Relaxed structures from a DFT study of the aqueous equilibrium [Cr(H2O)6]³⁺ + NH2OH ⇌ [Cr(NH2OH)(H2O)5]³⁺ + H2O; ligand, in any protonation state: hydroxylamine

They can include metastable forms and fragments. Learned potentials proposed many of the starting structures.

A dissolved species (1 Cr, 13 H, 1 N and 6 O atoms, charge +3, quartet), relaxed in B3LYP-D4 in a continuum of water:
21
pbc="F F F"
Cr 0.072 0.215 -0.247
N 0.308 -1.074 2.272
O 0.847 -0.081 1.472
H 0.39 -2.006 1.829
H -0.691 -0.898 2.474
O -1.771 0.059 0.545
O 0.046 2.184 0.133
O -0.015 -1.767 -0.574
O 1.917 0.248 -1.032
O -0.629 0.658 -2.105
H 0.822 -1.094 3.167
H -2.223 0.891 0.777
H -2.425 -0.502 0.092
H 0.279 2.789 -0.595
H 0.534 2.486 0.92
H 0.72 -2.16 -1.08
H -0.839 -2.139 -0.938
H 2.661 0.316 -0.407
H 2.092 0.88 -1.753
H -0.573 -0.039 -2.783
H -1.524 1.035 -2.167

A dissolved species (1 Cr, 13 H, 1 N and 6 O atoms, charge +3, quartet), relaxed in B3LYP-D4 in a continuum of water:
21
pbc="F F F"
Cr 0.375 0.175 0.03
N -2.459 0.128 -0.546
O -1.285 0.863 -0.614
H -3.178 0.66 -0.03
H -2.315 -0.779 -0.064
O 1.288 1.857 -0.581
O 2.173 -0.465 0.726
O -0.501 -1.519 0.66
O 0.069 1.033 1.815
O 0.764 -0.655 -1.75
H 1.354 -1.43 -1.78
H -0.849 1.213 2.083
H 1.284 2.043 -1.537
H 2.973 -0.093 0.314
H -0.254 -2.352 0.218
H -2.816 -0.063 -1.496
H -0.517 -1.696 1.618
H 2.319 -1.423 0.812
H 0.531 0.664 2.589
H 1.035 2.684 -0.132
H 0.009 -0.843 -2.335

A dissolved species (1 Cr, 13 H, 1 N and 6 O atoms, charge +3, quartet), relaxed in B3LYP-D4 in a continuum of water:
21
pbc="F F F"
Cr 0.031 0.113 -0.344
N 0.074 0.567 2.46
O 0.054 1.197 1.226
H -0.017 1.281 3.199
H -0.709 -0.103 2.557
O -0.003 -0.894 -2.109
O -1.325 -1.107 0.499
O 1.477 1.264 -1.133
O 1.441 -1.088 0.437
O -1.414 1.299 -1.076
H -2.029 1.699 -0.434
H 2.366 -0.892 0.204
H -0.74 -1.514 -2.252
H -1.178 -2.069 0.451
H 1.699 2.081 -0.652
H 0.96 0.054 2.61
H 0.809 -1.365 -2.37
H 1.392 1.505 -2.073
H 1.325 -2.051 0.343
H -2.261 -0.951 0.279
H -1.95 0.972 -1.82

A dissolved species with 12 outer waters (1 Cr, 37 H, 1 N and 18 O atoms, charge +3, quartet), relaxed in B3LYP-D4 in a continuum of water:
57
pbc="F F F"
Cr 0.427 0.111 -0.258
N -2.452 0.129 -0.534
O -1.274 0.741 -0.953
H -2.895 0.707 0.205
H -2.244 -0.802 -0.131
O 1.298 1.711 -1.105
O 2.213 -0.48 0.47
O -0.47 -1.529 0.481
O 0.129 1.108 1.438
O 0.806 -0.881 -1.972
H 0.856 -1.86 -1.847
H -0.789 1.454 1.621
H 0.952 1.923 -2.031
H 2.988 -0.165 -0.069
H -0.241 -2.336 -0.047
H -3.074 0.019 -1.365
H -0.239 -1.767 1.438
H 2.342 -1.444 0.682
H 0.532 0.788 2.288
H 1.25 2.557 -0.583
H 0.159 -0.704 -2.712
O -0.871 -0.218 -3.931
H -1.831 -0.225 -3.699
H -0.795 -0.646 -4.797
O 1.059 4.035 0.211
H 1.61 4.773 -0.095
H 1.186 3.998 1.172
O -1.608 3.492 -0.628
H -1.441 2.563 -0.904
H -0.724 3.819 -0.367
O -3.514 -0.142 -3.126
H -3.998 0.613 -3.497
H -4.052 -0.919 -3.35
O 0.393 2.197 -3.513
H -0.26 2.914 -3.481
H -0.121 1.387 -3.744
O 0.346 -2.237 2.845
H -0.247 -2.724 3.47
H 0.655 -1.425 3.307
O 2.324 -3.069 1.168
H 1.681 -2.952 1.91
H 3.124 -3.461 1.549
O 1.226 0.224 3.733
H 2.19 0.332 3.784
H 0.879 0.619 4.549
O 3.953 0.688 -1.182
H 3.2 1.293 -1.338
H 4.648 1.239 -0.792
O 0.745 -3.411 -1.023
H 1.426 -3.541 -0.323
H 0.5 -4.287 -1.356
O -2.353 2.078 1.591
H -2.741 2.498 2.374
H -2.214 2.794 0.923
O -1.276 -3.584 4.582
H -1.156 -4.547 4.554
H -2.222 -3.45 4.41
